Relaxed structures from a DFT study of an As dangling bond (backed by one As, one Ga and one In) near the interface of Al2O3 on As-terminated In0.5Ga0.5As(001)

They can include metastable forms and reference structures, such as a clean host or a free molecule. Learned potentials proposed many of the starting structures, and made any amorphous part.

A reaction's end (Al58As56FGa24H4In24O81, net moment 1 μB), relaxed in r2SCAN:
248
Lattice="11.849 0 0 0 11.7451 0 -0.5169 -0.4714 31.2563" pbc="T T T"
As 0.926 0.756 0.224
As 7.934 2.074 0.231
As 4.139 4.73 0.213
As 8.116 7.758 0.259
As 10.666 4.881 0.412
H 5.249 5.756 0.384
As 0.691 6.543 0.502
As 3.467 9.378 0.641
As 9.6 9.721 0.638
In 11.813 2.788 1.559
In 5.793 8.748 1.558
Ga 2.653 11.5 1.603
Ga 8.523 0.03 1.748
In 5.726 2.971 1.688
Ga 2.634 5.749 1.912
Ga 9.012 5.976 1.868
In 11.697 8.65 1.888
As 4.108 1.34 3.016
As 10.087 1.424 3.104
As 7.395 4.45 3.112
As 4.19 7.228 3.192
As 7.251 10.207 3.212
As 1.421 4.15 3.301
As 1.4 10.172 3.309
As 10.142 7.326 3.52
In 5.66 -0.039 4.646
Ga 8.698 2.871 4.577
Ga 2.854 2.765 4.68
In 5.727 5.757 4.695
Ga 2.812 8.682 4.683
In 11.595 11.668 4.668
In 11.727 5.685 4.782
Ga 8.656 8.796 4.769
As 1.425 1.343 6.132
As 7.325 1.411 6.082
As 4.172 4.252 6.165
As 10.025 4.275 6.163
As 1.455 7.233 6.175
As 7.288 7.276 6.165
As 4.128 10.2 6.151
As 10.041 10.233 6.2
Ga 2.763 -0.105 7.63
Ga 8.675 -0.034 7.601
In 5.768 2.825 7.649
In 11.682 2.83 7.603
Ga 2.801 5.753 7.605
Ga 8.677 5.805 7.603
In 11.666 8.716 7.618
In 5.719 8.75 7.651
As 4.14 1.367 9.103
As 10.063 1.387 9.071
As 1.413 4.327 9.07
As 7.326 4.353 9.098
As 4.127 7.233 9.077
As 10.038 7.265 9.084
As 1.401 10.19 9.105
As 7.336 10.239 9.083
Ga 2.778 2.869 10.54
Ga 8.725 2.884 10.511
In 11.637 5.781 10.535
Ga 2.754 8.679 10.542
In 5.759 -0.068 10.592
In 11.658 -0.062 10.565
In 5.704 5.798 10.585
Ga 8.686 8.769 10.558
As 1.379 1.466 12.011
As 7.373 1.468 12.008
As 10.076 4.29 12.024
As 1.353 7.243 12.018
As 7.29 7.303 12.021
As 4.162 10.132 11.966
As 10.077 10.222 12.044
As 4.118 4.313 12.067
Ga 2.785 -0.091 13.307
Ga 8.669 5.787 13.386
Ga 8.766 0.042 13.467
In 5.789 2.89 13.538
Ga 2.672 5.753 13.499
In -0.201 8.728 13.536
In -0.167 2.915 13.604
In 5.698 8.724 13.582
As 4.131 1.319 14.789
As 1.449 10.301 14.823
As 9.972 7.186 14.896
As 7.362 10.37 14.862
As 7.358 4.447 15.014
As 3.953 7.241 14.954
As 10.114 1.447 15.115
As 1.357 4.386 15.167
Ga 8.615 8.773 16.23
In 5.594 -0.13 16.394
Ga 2.798 2.674 16.37
In 5.6 5.829 16.417
Ga 2.687 8.861 16.436
In 0.01 -0.002 16.52
Ga 8.735 3.019 16.504
In -0.233 6.032 16.614
As 6.572 8.014 17.538
As 10.694 9.572 17.516
H 8.411 0.388 17.739
As 4.549 3.7 17.707
As 2.183 0.708 17.771
As 7.316 1.442 17.751
As 0.733 8.108 17.927
As 4.684 9.669 17.904
H 3.541 5.791 18.063
As 10.031 4.551 18.228
F 3.173 6.582 18.49
Al 3.024 3.877 19.486
O 9.65 11.4 19.745
O 1.418 4.587 19.767
O 6.893 5.867 19.825
Al -0.164 3.705 19.854
Al 6.931 7.795 19.928
O -0.012 1.916 19.954
Al 8.655 5.678 19.971
Al 1.576 1.034 20.084
Al 7.441 1.731 20.181
O 6.958 9.554 20.212
O 4.479 0.304 20.342
O 8.802 7.457 20.387
Al 10.401 0.99 20.488
O 9.129 2.278 20.507
Al 8.329 10.631 20.518
Al 5.593 10.747 20.547
O 3.843 5.046 20.648
O 2.762 2.444 20.675
O 6.059 2.753 20.725
O 7.106 0.13 20.875
Al 4.488 1.886 20.865
Al 5.48 5.696 20.88
Al 2.137 5.815 21.005
O 5.459 7.464 21.086
O 1.14 -0.154 21.266
O 2.645 7.476 21.415
O 11.145 3.825 21.582
O 8.75 4.921 21.599
O 0.378 6.367 21.571
Al 9.851 8.213 21.671
O -0.309 8.869 21.845
O 9.122 9.836 21.891
Al 9.341 3.279 22.002
Al 4.149 8.274 22.006
O 4.74 9.989 21.997
O 10.501 0.707 22.274
O 6.258 5.096 22.41
Al 1.087 7.821 22.368
Al 0.656 10.372 22.364
O 4.408 2.625 22.55
Al 6.182 3.302 22.475
O 1.97 4.752 22.5
O 7.794 2.514 22.63
Al 0.176 4.973 22.608
Al 2.709 3.204 22.774
Al 7.934 5.859 22.921
O 9.284 7.129 22.99
O 1.937 9.369 23.023
Al 9.742 10.82 23.219
Al 11.416 1.815 23.331
O 1.246 2.389 23.31
Al 4.8 10.938 23.557
O 5.896 0.716 23.735
O 10.098 2.963 23.668
O 4.107 7.685 23.717
O 11.417 10.703 23.818
O 8.475 -0.008 24.007
Al 7.478 1.452 24.013
O 3.54 0.48 24.109
O 1.231 7.269 24.075
O 7.092 7.019 24.235
O 6.132 3.12 24.322
O 11.44 5.142 24.302
Al 4.636 1.908 24.434
O 8.32 4.819 24.382
O 6.138 9.973 24.36
O 9.061 9.405 24.534
O 3.216 3.279 24.628
Al 8.808 7.684 24.628
Al 2.582 8.534 24.551
Al 5.395 7.154 24.785
O 3.77 9.935 24.841
Al 9.964 4.259 24.892
O -0.04 1.373 25.016
Al 7.717 10.416 24.955
Al 6.687 4.606 25.109
Al 1.518 2.362 25.214
O 5.118 5.448 25.267
Al 0.819 6.05 25.305
Al -0.131 -0.317 25.399
Al 3.023 -0.329 25.662
O 7.902 1.632 25.805
Al 3.605 4.59 25.813
O 2.477 5.871 25.933
O 1.357 10.712 25.936
O 9.567 6.929 25.962
Al 5.319 9.819 25.981
O 0.968 3.659 26.238
O 2.459 1.272 26.275
O 4.94 1.943 26.258
O 5.332 8.061 26.315
O 2.236 8.406 26.313
O 9.863 3.424 26.443
O 10.315 -0.001 26.479
Al 9.532 1.632 26.596
O 7.107 10.23 26.591
Al 6.558 2.302 26.755
O 6.825 4.066 26.756
O 0.299 6.674 26.89
O 4.416 11.081 26.871
Al 10.594 7.509 27.237
O 11.147 9.211 27.259
Al 1.14 9.522 27.336
Al 3.496 2.007 27.532
O 3.51 3.827 27.452
Al 2.142 6.948 27.468
Al 1.095 3.632 27.976
Al 5.207 7.589 28.049
Al 10.621 10.782 27.987
O 3.834 6.495 28.242
Al 9.689 3.679 28.291
Al 7.685 9.99 28.256
O 9.379 1.902 28.367
O 6.897 1.989 28.42
Al 6.757 4.816 28.352
O 6.589 6.552 28.432
O 8.402 8.437 28.368
O 0.458 11.094 28.376
O 1.847 2.104 28.607
Al 4.747 11.188 28.638
O 11.347 4.073 28.689
O 1.677 5.264 28.701
O 1.773 8.412 28.657
O 9.045 11.086 28.717
O 8.465 4.882 28.765
O 10.344 6.729 28.833
O 4.699 9.128 28.781
O 4.449 1.308 28.897
Al 3.614 4.864 28.976
O 6.542 11.143 29.011
Al 8.442 6.835 29.097
Al 8 0.78 29.203
O 5.421 4.065 29.215
O 2.967 11.011 29.167
Al 1.545 0.433 29.34
Al -0.095 5.698 29.367
Al 3.053 9.251 29.58
Al 5.669 2.322 29.693
H 9.51 9.449 30.466

A reaction's end (Al58As56FGa24H4In24O81, net moment 1 μB), relaxed in r2SCAN:
248
Lattice="11.849 0 0 0 11.7451 0 -0.5169 -0.4714 31.2563" pbc="T T T"
As 0.914 0.761 0.227
As 7.941 2.089 0.239
As 4.137 4.735 0.222
As 8.107 7.758 0.258
As 10.65 4.877 0.405
H 5.247 5.759 0.407
As 0.674 6.538 0.497
As 9.589 9.722 0.638
As 3.454 9.38 0.651
In 11.798 2.791 1.556
In 5.786 8.749 1.55
Ga 2.64 11.502 1.604
Ga 8.516 0.031 1.742
In 5.719 2.968 1.684
Ga 2.618 5.75 1.908
Ga 9 5.973 1.862
In 11.687 8.646 1.88
As 4.096 1.338 3.009
As 10.074 1.423 3.101
As 7.382 4.449 3.108
As 4.177 7.228 3.184
As 7.239 10.208 3.204
As 1.406 4.149 3.295
As 1.385 10.169 3.303
As 10.129 7.324 3.513
In 5.643 -0.045 4.636
Ga 8.681 2.866 4.569
Ga 2.837 2.759 4.667
In 5.709 5.753 4.683
Ga 2.796 8.676 4.672
In 11.577 11.662 4.657
In 11.71 5.68 4.772
Ga 8.638 8.791 4.755
As 1.408 1.334 6.119
As 7.306 1.404 6.071
As 4.153 4.245 6.148
As 4.11 10.193 6.139
As 10.008 4.269 6.152
As 1.438 7.227 6.163
As 7.271 7.271 6.151
As 10.021 10.227 6.185
Ga 8.654 -0.045 7.583
In 5.742 2.816 7.628
In 11.661 2.817 7.585
Ga 2.782 5.74 7.586
Ga 8.656 5.797 7.585
In 5.698 8.74 7.635
In 11.642 8.707 7.597
Ga 2.74 11.627 7.615
As 1.394 4.311 9.049
As 4.116 1.356 9.082
As 10.041 1.372 9.05
As 7.298 4.344 9.073
As 4.106 7.218 9.057
As 10.016 7.257 9.066
As 1.375 10.175 9.086
As 7.316 10.226 9.064
In 11.63 -0.082 10.546
Ga 2.749 2.847 10.519
Ga 8.692 2.868 10.474
In 11.619 5.768 10.504
Ga 2.724 8.655 10.515
Ga 8.661 8.756 10.541
In 5.737 -0.078 10.563
In 5.681 5.786 10.566
As 4.133 10.118 11.92
As 1.348 1.445 11.992
As 7.349 1.454 11.981
As 4.094 4.292 12.04
As 10.04 4.278 11.971
As 1.331 7.217 12
As 7.264 7.29 12.004
As 10.049 10.204 12.03
Ga 2.748 -0.132 13.272
Ga 8.731 0.026 13.446
Ga 8.655 5.768 13.352
In 5.759 2.872 13.507
Ga 2.644 5.712 13.476
In 5.657 8.723 13.541
In 11.614 8.693 13.512
In 11.612 2.891 13.552
As 4.121 1.267 14.744
As 1.424 10.257 14.789
As 7.317 10.36 14.835
As 9.947 7.149 14.878
As 3.922 7.225 14.914
As 7.366 4.401 14.976
As 10.069 1.432 15.098
As 1.286 4.343 15.111
Ga 8.589 8.766 16.179
Ga 2.668 2.543 16.25
In 5.697 5.92 16.297
In 5.55 -0.17 16.396
Ga 2.655 8.826 16.427
In -0.028 -0.033 16.465
Ga 8.721 3 16.527
In -0.255 6.005 16.622
As 10.646 9.56 17.426
As 4.246 3.947 17.51
H 3.215 5.078 17.485
As 6.574 8.031 17.548
As 2.148 0.625 17.727
H 8.302 0.389 17.763
As 7.239 1.466 17.781
As 0.675 8.108 17.915
As 4.639 9.627 17.894
As 10.02 4.515 18.228
F 2.524 6.57 19.17
Al 3.02 3.866 19.548
O 9.647 11.38 19.723
O 1.38 4.44 19.781
O 6.91 5.865 19.823
O -0.02 1.854 19.931
Al -0.179 3.633 19.855
Al 6.947 7.781 19.942
Al 8.672 5.673 19.972
Al 1.583 0.997 20.057
Al 7.433 1.716 20.235
O 6.967 9.544 20.209
O 4.523 0.258 20.353
O 8.824 7.453 20.385
Al 10.395 0.96 20.486
O 9.132 2.26 20.507
Al 8.351 10.606 20.524
O 2.81 2.355 20.554
O 3.915 4.97 20.643
Al 5.638 10.729 20.624
O 6.017 2.719 20.73
Al 2.127 5.979 20.753
O 7.14 0.107 20.924
Al 4.468 1.821 20.932
Al 5.494 5.689 20.88
O 5.486 7.457 21.107
O 1.183 -0.164 21.28
O 0.357 6.424 21.508
O 2.677 7.509 21.547
O 11.151 3.796 21.588
O 8.768 4.919 21.598
Al 9.897 8.198 21.669
O -0.283 8.885 21.872
O 9.146 9.819 21.893
Al 9.348 3.272 22
O 4.774 9.976 22.047
Al 4.189 8.258 22.062
O 10.532 0.702 22.266
O 1.999 4.836 22.408
O 6.28 5.097 22.412
Al 1.11 7.82 22.412
Al 0.675 10.38 22.391
Al 6.164 3.311 22.472
Al 0.223 5.007 22.534
O 7.778 2.512 22.6
O 4.372 2.64 22.569
Al 2.73 3.347 22.854
Al 7.953 5.86 22.922
O 9.301 7.13 22.99
O 1.928 9.394 23.104
Al 9.753 10.809 23.228
Al 11.448 1.846 23.299
O 1.275 2.469 23.317
Al 4.803 10.943 23.594
O 5.895 0.735 23.722
O 10.082 2.934 23.667
O 4.144 7.703 23.779
O 11.42 10.71 23.836
O 8.483 -0.003 23.999
Al 7.486 1.455 23.999
O 3.548 0.492 24.133
O 1.239 7.256 24.11
O 7.116 7.025 24.246
O 6.134 3.134 24.317
O -0.382 5.125 24.255
Al 4.639 1.923 24.442
O 8.34 4.817 24.378
O 6.151 9.997 24.393
O 9.069 9.415 24.542
Al 8.826 7.691 24.626
Al 2.595 8.536 24.582
O 3.236 3.338 24.659
Al 5.434 7.174 24.83
Al 9.992 4.253 24.865
O 3.784 9.951 24.88
O -0.005 1.388 24.986
Al 7.734 10.433 24.975
Al 6.712 4.609 25.113
Al 1.522 2.394 25.218
O 5.156 5.468 25.306
Al 0.836 6.006 25.313
Al -0.113 -0.292 25.398
Al 3.028 -0.311 25.685
O 7.904 1.639 25.796
Al 3.645 4.626 25.855
O 2.502 5.892 25.958
O 9.58 6.94 25.964
Al 5.331 9.844 26.012
O 1.365 10.741 25.966
O 0.972 3.703 26.237
O 2.467 1.307 26.279
O 4.945 1.963 26.264
O 2.242 8.427 26.34
O 9.881 3.434 26.429
O 5.365 8.088 26.353
O 10.335 0.029 26.48
Al 9.533 1.648 26.59
O 7.123 10.27 26.612
Al 6.567 2.305 26.757
O 6.847 4.065 26.76
O 0.312 6.663 26.897
O 4.424 11.109 26.899
Al 10.617 7.516 27.228
O 11.152 9.223 27.262
Al 1.143 9.539 27.353
Al 3.504 2.021 27.545
O 3.517 3.841 27.478
Al 2.15 6.966 27.478
Al 1.107 3.652 27.981
Al 10.625 10.797 27.985
Al 5.22 7.607 28.079
Al 9.7 3.698 28.276
O 3.844 6.513 28.263
Al 7.687 10.013 28.277
O 9.378 1.925 28.36
O 6.897 1.993 28.423
Al 6.768 4.823 28.355
O 6.598 6.557 28.443
O 8.386 8.457 28.391
O 0.457 11.103 28.394
O 1.844 2.117 28.612
O 11.354 4.093 28.685
O 1.688 5.277 28.716
O 1.767 8.422 28.675
O 9.053 11.107 28.721
Al 4.75 11.204 28.665
O 8.479 4.897 28.759
O 10.348 6.751 28.83
O 4.699 9.145 28.807
O 4.449 1.326 28.915
Al 3.622 4.882 28.997
O 6.545 11.158 29.039
Al 8.447 6.847 29.092
Al 8.01 0.799 29.209
O 5.435 4.079 29.227
O 2.966 11.026 29.187
Al 1.542 0.447 29.35
Al -0.086 5.722 29.354
Al 3.049 9.263 29.594
Al 5.677 2.337 29.7
H 9.497 9.451 30.466

A reaction's end (Al58As56FGa24H4In24O81, net moment 1 μB), relaxed in r2SCAN:
248
Lattice="11.849 0 0 0 11.7451 0 -0.5169 -0.4714 31.2563" pbc="T T T"
As 0.933 0.766 0.222
As 7.94 2.09 0.236
As 4.136 4.721 0.206
As 8.11 7.747 0.255
As 10.64 4.851 0.395
H 5.241 5.747 0.403
As 0.665 6.512 0.482
As 3.463 9.375 0.644
As 9.587 9.713 0.641
In 11.793 2.776 1.562
In 5.787 8.73 1.554
Ga 2.643 11.491 1.605
Ga 8.508 0.021 1.741
In 5.713 2.957 1.679
Ga 2.612 5.729 1.896
Ga 8.997 5.955 1.858
In 11.686 8.622 1.873
As 4.096 1.325 3.017
As 10.068 1.406 3.108
As 7.375 4.433 3.113
As 4.168 7.207 3.182
As 7.237 10.192 3.211
As 1.403 4.135 3.3
As 1.38 10.151 3.3
As 10.127 7.305 3.513
In 5.639 -0.066 4.643
Ga 8.673 2.848 4.576
Ga 2.831 2.742 4.675
In 5.696 5.732 4.689
Ga 2.788 8.656 4.673
In 11.569 11.636 4.662
In 11.702 5.662 4.778
Ga 8.634 8.769 4.762
As 1.399 1.313 6.127
As 7.301 1.383 6.084
As 4.103 10.171 6.147
As 4.147 4.222 6.167
As 10 4.249 6.162
As 1.432 7.206 6.172
As 7.262 7.247 6.16
As 10.014 10.205 6.2
Ga 8.644 -0.067 7.602
In 5.739 2.789 7.649
In 11.651 2.793 7.597
Ga 2.77 5.718 7.601
Ga 8.644 5.771 7.598
In 5.689 8.717 7.646
In 11.635 8.68 7.61
Ga 2.734 11.606 7.624
As 4.111 1.327 9.104
As 10.032 1.354 9.072
As 1.379 4.289 9.069
As 7.296 4.315 9.101
As 4.1 7.193 9.074
As 10.005 7.231 9.08
As 1.37 10.151 9.099
As 7.302 10.203 9.087
Ga 2.746 2.829 10.533
Ga 8.688 2.842 10.515
In 11.59 5.734 10.528
Ga 2.719 8.633 10.53
In 5.723 -0.11 10.601
In 11.624 -0.106 10.555
In 5.665 5.752 10.587
Ga 8.646 8.723 10.555
As 1.346 1.419 12.001
As 7.333 1.431 12.017
As 10.034 4.252 12.035
As 1.318 7.188 12.009
As 7.259 7.25 12.025
As 4.125 10.071 11.966
As 10.038 10.179 12.037
As 4.081 4.264 12.072
Ga 2.761 -0.132 13.287
Ga 8.601 5.718 13.412
Ga 8.729 -0.005 13.462
Ga 2.622 5.696 13.497
In 11.605 8.671 13.508
In -0.199 2.868 13.593
In 5.761 2.863 13.56
In 5.651 8.647 13.583
As 4.107 1.255 14.778
As 1.395 10.262 14.799
As 7.305 10.318 14.841
As 9.938 7.137 14.901
As 3.92 7.146 14.967
As 10.062 1.42 15.101
As 7.261 4.449 15.071
As 1.345 4.295 15.18
Ga 8.494 8.683 16.195
Ga 2.791 8.91 16.332
In 5.576 -0.171 16.403
Ga 2.781 2.551 16.404
In -0.025 0.002 16.503
Ga 8.642 2.964 16.487
In 5.399 5.696 16.593
In 11.492 5.812 16.588
As 10.543 9.61 17.442
As 6.482 7.94 17.541
As 0.634 8.082 17.573
H 8.447 0.315 17.727
As 4.576 3.465 17.742
As 2.157 0.578 17.791
As 7.326 1.341 17.785
As 4.625 9.623 17.888
As 9.967 4.449 18.255
F 2.474 6.569 19.138
H 0.682 8.088 19.074
Al 3.024 3.942 19.444
O 1.369 4.452 19.737
O 9.685 11.353 19.74
O 6.913 5.896 19.833
Al -0.173 3.629 19.852
Al 6.936 7.814 19.933
O -0.003 1.853 19.951
Al 8.667 5.696 19.978
Al 1.607 1.025 20.114
Al 7.477 1.718 20.227
O 6.959 9.586 20.186
O 4.583 0.336 20.303
O 8.835 7.481 20.376
Al 10.421 0.946 20.5
O 9.169 2.252 20.511
Al 8.365 10.611 20.539
O 3.908 5.02 20.61
O 2.783 2.437 20.654
O 6.113 2.775 20.703
Al 5.666 10.8 20.657
Al 4.521 1.938 20.793
Al 2.145 5.984 20.751
Al 5.494 5.715 20.886
O 7.182 0.128 20.967
O 5.489 7.489 21.109
O 1.2 -0.157 21.312
O 0.368 6.438 21.498
O 2.68 7.536 21.523
O 11.154 3.82 21.572
O 8.775 4.93 21.593
Al 9.9 8.207 21.679
O -0.275 8.895 21.866
O 9.144 9.82 21.912
Al 9.366 3.284 21.996
O 4.768 10.021 22.033
Al 4.188 8.292 22.052
O 10.546 0.682 22.276
O 2.009 4.827 22.366
O 6.29 5.117 22.41
Al 1.12 7.822 22.416
Al 0.678 10.387 22.414
O 4.438 2.651 22.51
Al 6.201 3.323 22.458
Al 0.241 5.014 22.521
O 7.809 2.52 22.609
Al 2.734 3.279 22.656
Al 7.962 5.869 22.921
O 9.307 7.138 22.992
O 1.931 9.392 23.11
Al 9.76 10.809 23.248
Al -0.385 1.839 23.293
O 1.281 2.465 23.257
Al 4.809 10.966 23.594
O 5.909 0.737 23.738
O 10.107 2.936 23.655
O 4.154 7.722 23.765
O 11.428 10.707 23.859
O 8.49 0.003 24.009
Al 7.495 1.466 24.003
O 3.552 0.509 24.111
O 1.258 7.24 24.106
O -0.372 5.131 24.238
O 6.157 3.142 24.307
O 7.127 7.028 24.251
Al 4.644 1.949 24.404
O 8.359 4.824 24.37
O 6.153 9.994 24.38
O 9.071 9.42 24.55
O 3.247 3.333 24.587
Al 8.832 7.696 24.631
Al 2.606 8.536 24.581
Al 5.439 7.179 24.819
Al 10.01 4.253 24.852
O 3.787 9.968 24.872
O 0.038 1.406 24.972
Al 7.73 10.438 24.97
Al 6.726 4.621 25.1
Al 1.572 2.429 25.153
O 5.166 5.471 25.282
Al 0.865 5.971 25.312
Al -0.088 -0.264 25.404
Al 3.037 -0.286 25.671
O 7.915 1.649 25.8
Al 3.651 4.615 25.8
O 2.542 5.912 25.945
O 9.59 6.949 25.967
Al 5.33 9.852 26.002
O 1.383 10.76 25.973
O 4.952 1.984 26.242
O 1.009 3.75 26.181
O 2.477 1.335 26.252
O 5.364 8.095 26.343
O 2.251 8.441 26.335
O 9.901 3.439 26.42
O 10.358 0.054 26.48
Al 9.538 1.661 26.594
O 7.12 10.275 26.607
Al 6.571 2.321 26.745
O 6.861 4.081 26.749
O 0.335 6.657 26.889
O 4.431 11.127 26.888
Al 10.646 7.52 27.214
O 11.167 9.232 27.255
O 3.523 3.853 27.446
Al 1.158 9.554 27.35
Al 3.517 2.035 27.518
Al 2.175 6.978 27.463
Al 1.129 3.669 27.938
Al 10.634 10.806 27.978
Al 5.234 7.62 28.071
Al 9.716 3.713 28.269
Al 6.781 4.836 28.342
O 3.859 6.53 28.265
Al 7.69 10.029 28.27
O 9.384 1.943 28.362
O 6.902 2.012 28.414
O 6.613 6.569 28.43
O 8.386 8.476 28.4
O 0.465 11.111 28.395
O 1.847 2.13 28.584
O -0.473 4.108 28.652
O 8.492 4.912 28.748
O 1.71 5.285 28.697
O 1.782 8.432 28.669
O 9.059 11.124 28.707
Al 4.757 11.222 28.653
O 10.365 6.764 28.818
O 4.714 9.161 28.797
O 4.453 1.343 28.898
Al 3.635 4.89 28.971
O 6.551 11.18 29.031
Al 8.46 6.859 29.078
Al 8.014 0.816 29.2
O 5.441 4.095 29.211
O 2.977 11.038 29.183
Al 1.553 0.464 29.337
Al -0.06 5.734 29.323
Al 3.064 9.274 29.587
Al 5.678 2.352 29.688
H 9.491 9.452 30.469

A reaction's end (Al58As56FGa24H4In24O81, net moment 1 μB), relaxed in r2SCAN:
248
Lattice="11.849 0 0 0 11.7451 0 -0.5169 -0.4714 31.2563" pbc="T T T"
As 0.927 0.751 0.219
As 7.939 2.075 0.238
As 4.134 4.72 0.207
As 8.11 7.747 0.256
As 10.648 4.852 0.404
H 5.243 5.744 0.396
As 0.672 6.516 0.497
As 3.461 9.365 0.64
As 9.591 9.709 0.642
In 11.799 2.77 1.563
In 5.784 8.732 1.562
Ga 2.643 11.484 1.604
Ga 8.515 0.016 1.749
In 5.715 2.955 1.686
Ga 2.62 5.728 1.907
Ga 9 5.954 1.862
In 11.686 8.625 1.886
As 4.096 1.322 3.016
As 10.076 1.404 3.11
As 7.38 4.433 3.113
As 4.175 7.207 3.19
As 7.242 10.19 3.213
As 1.408 4.132 3.302
As 1.385 10.153 3.305
As 10.127 7.303 3.517
In 5.645 -0.062 4.646
Ga 8.681 2.85 4.578
Ga 2.839 2.742 4.68
In 5.708 5.734 4.696
Ga 2.795 8.659 4.68
In 11.579 11.641 4.671
In 11.71 5.663 4.782
Ga 8.641 8.771 4.77
As 1.408 1.317 6.133
As 7.309 1.387 6.083
As 4.11 10.175 6.148
As 4.155 4.226 6.168
As 10.008 4.251 6.163
As 1.438 7.211 6.174
As 7.271 7.251 6.166
As 10.024 10.206 6.203
Ga 8.655 -0.062 7.602
In 11.662 2.802 7.603
Ga 2.779 5.726 7.603
Ga 8.656 5.776 7.604
In 11.646 8.687 7.621
Ga 2.744 11.61 7.631
In 5.75 2.796 7.653
In 5.697 8.723 7.65
As 4.122 1.332 9.104
As 10.042 1.359 9.071
As 1.39 4.3 9.07
As 7.308 4.321 9.103
As 4.107 7.201 9.075
As 10.017 7.234 9.086
As 1.382 10.159 9.108
As 7.312 10.211 9.083
Ga 2.759 2.838 10.532
Ga 8.705 2.849 10.518
In 11.607 5.744 10.542
Ga 2.732 8.641 10.542
In 5.737 -0.103 10.602
In 11.635 -0.094 10.563
In 5.679 5.764 10.586
Ga 8.656 8.735 10.555
As 1.36 1.437 12.001
As 7.346 1.438 12.017
As 10.051 4.251 12.038
As 1.333 7.2 12.02
As 7.268 7.263 12.022
As 4.146 10.083 11.973
As 10.045 10.191 12.035
As 4.099 4.27 12.066
Ga 2.768 -0.123 13.285
Ga 8.623 5.733 13.401
Ga 8.742 0.009 13.469
Ga 2.648 5.698 13.499
In 11.609 8.685 13.514
In -0.181 2.875 13.611
In 5.777 2.871 13.559
In 5.672 8.661 13.596
As 4.108 1.28 14.781
As 1.386 10.297 14.78
As 9.951 7.137 14.882
As 7.346 10.314 14.86
As 3.931 7.165 14.964
As 10.088 1.415 15.117
As 7.29 4.452 15.06
As 1.356 4.324 15.184
Ga 8.581 8.7 16.224
Ga 2.643 8.845 16.318
In 5.602 -0.145 16.373
Ga 2.78 2.587 16.405
In -0.034 -0.046 16.535
Ga 8.693 2.993 16.486
In 5.443 5.721 16.563
In -0.252 5.975 16.591
As 6.527 7.959 17.523
As 10.669 9.509 17.511
H 8.45 0.342 17.729
As 2.153 0.618 17.782
As 7.336 1.376 17.765
As 4.589 3.499 17.751
As 4.639 9.632 17.845
As 0.726 8.065 17.868
As 10.015 4.536 18.229
H 3.544 7.789 18.639
F 3.4 6.851 18.741
Al 3.041 3.936 19.452
O 1.434 4.64 19.746
O 9.682 11.418 19.741
Al -0.147 3.738 19.848
O 6.903 5.893 19.828
Al 6.939 7.825 19.915
O 0.007 1.947 19.953
Al 8.662 5.698 19.969
Al 1.586 1.054 20.086
Al 7.47 1.739 20.194
O 6.966 9.595 20.181
O 4.541 0.341 20.319
O 8.811 7.483 20.381
Al 10.426 1.011 20.488
O 9.152 2.294 20.509
Al 8.361 10.646 20.51
O 3.856 5.073 20.639
Al 5.647 10.802 20.608
O 2.76 2.474 20.658
O 6.102 2.783 20.711
Al 4.509 1.944 20.791
O 7.157 0.149 20.928
Al 5.49 5.727 20.879
Al 2.154 5.843 21.013
O 5.473 7.498 21.088
O 1.154 -0.127 21.279
O 2.663 7.505 21.433
O 11.16 3.856 21.574
O 8.761 4.943 21.597
O 0.397 6.392 21.58
Al 9.867 8.227 21.668
O -0.293 8.89 21.848
O 9.136 9.848 21.888
Al 9.358 3.302 21.999
Al 4.169 8.302 22.022
O 4.76 10.021 22.01
O 10.517 0.72 22.272
O 6.267 5.119 22.407
Al 1.101 7.844 22.381
Al 0.668 10.395 22.371
O 4.427 2.642 22.513
Al 6.195 3.321 22.463
O 1.987 4.765 22.492
O 7.811 2.536 22.631
Al 0.194 4.992 22.609
Al 2.725 3.207 22.735
Al 7.944 5.878 22.92
O 9.298 7.146 22.987
O 1.949 9.393 23.035
Al 9.752 10.834 23.219
Al 11.432 1.828 23.328
O 1.26 2.407 23.299
Al 4.812 10.964 23.574
O 5.909 0.734 23.738
O 10.118 2.982 23.662
O 4.125 7.708 23.727
O 11.427 10.719 23.823
O 8.489 0.01 24.008
Al 7.491 1.469 24.009
O 3.551 0.501 24.111
O 1.247 7.287 24.085
O 7.107 7.042 24.232
O 6.139 3.138 24.311
O -0.394 5.16 24.302
Al 4.649 1.93 24.425
O 8.333 4.836 24.382
O 6.152 9.994 24.368
O 9.072 9.424 24.531
O 3.235 3.292 24.611
Al 8.822 7.702 24.625
Al 2.596 8.555 24.56
Al 5.413 7.171 24.792
O 3.784 9.956 24.847
Al 9.978 4.274 24.89
O -0.018 1.39 25.011
Al 7.732 10.436 24.96
Al 6.699 4.616 25.107
Al 1.54 2.382 25.201
O 5.134 5.465 25.268
Al 0.836 6.06 25.31
Al -0.116 -0.298 25.401
Al 3.035 -0.309 25.666
O 7.912 1.649 25.804
Al 3.619 4.603 25.804
O 2.496 5.889 25.934
O 1.371 10.728 25.937
O 9.582 6.949 25.96
Al 5.334 9.837 25.988
O 0.99 3.68 26.228
O 2.471 1.292 26.274
O 4.952 1.959 26.253
O 5.348 8.079 26.321
O 2.252 8.424 26.32
O 9.876 3.438 26.441
O 10.331 0.02 26.481
Al 9.541 1.648 26.598
O 7.123 10.249 26.596
Al 6.568 2.312 26.758
O 6.836 4.075 26.754
O 0.315 6.687 26.895
O 4.428 11.099 26.877
Al 10.609 7.526 27.235
O 11.16 9.228 27.26
Al 1.154 9.539 27.34
O 3.523 3.841 27.447
Al 3.511 2.022 27.529
Al 2.16 6.965 27.47
Al 1.112 3.646 27.969
Al 10.635 10.8 27.989
Al 5.221 7.604 28.053
O 3.849 6.511 28.247
Al 9.704 3.693 28.294
Al 6.768 4.828 28.349
Al 7.699 10.006 28.261
O 9.39 1.918 28.368
O 6.908 2.003 28.424
O 6.602 6.563 28.427
O 8.41 8.451 28.375
O 0.474 11.109 28.375
O 1.859 2.118 28.607
Al 4.759 11.203 28.644
O 11.363 4.089 28.68
O 1.694 5.278 28.697
O 1.784 8.426 28.66
O 9.059 11.101 28.72
O 8.477 4.896 28.759
O 10.355 6.743 28.83
O 4.711 9.143 28.787
O 4.461 1.323 28.896
Al 3.627 4.876 28.973
O 6.554 11.157 29.015
Al 8.452 6.845 29.093
Al 8.011 0.794 29.207
O 5.433 4.08 29.216
O 2.981 11.025 29.178
Al 1.558 0.448 29.343
Al -0.075 5.717 29.351
Al 3.065 9.262 29.585
Al 5.678 2.337 29.697
H 9.5 9.442 30.47
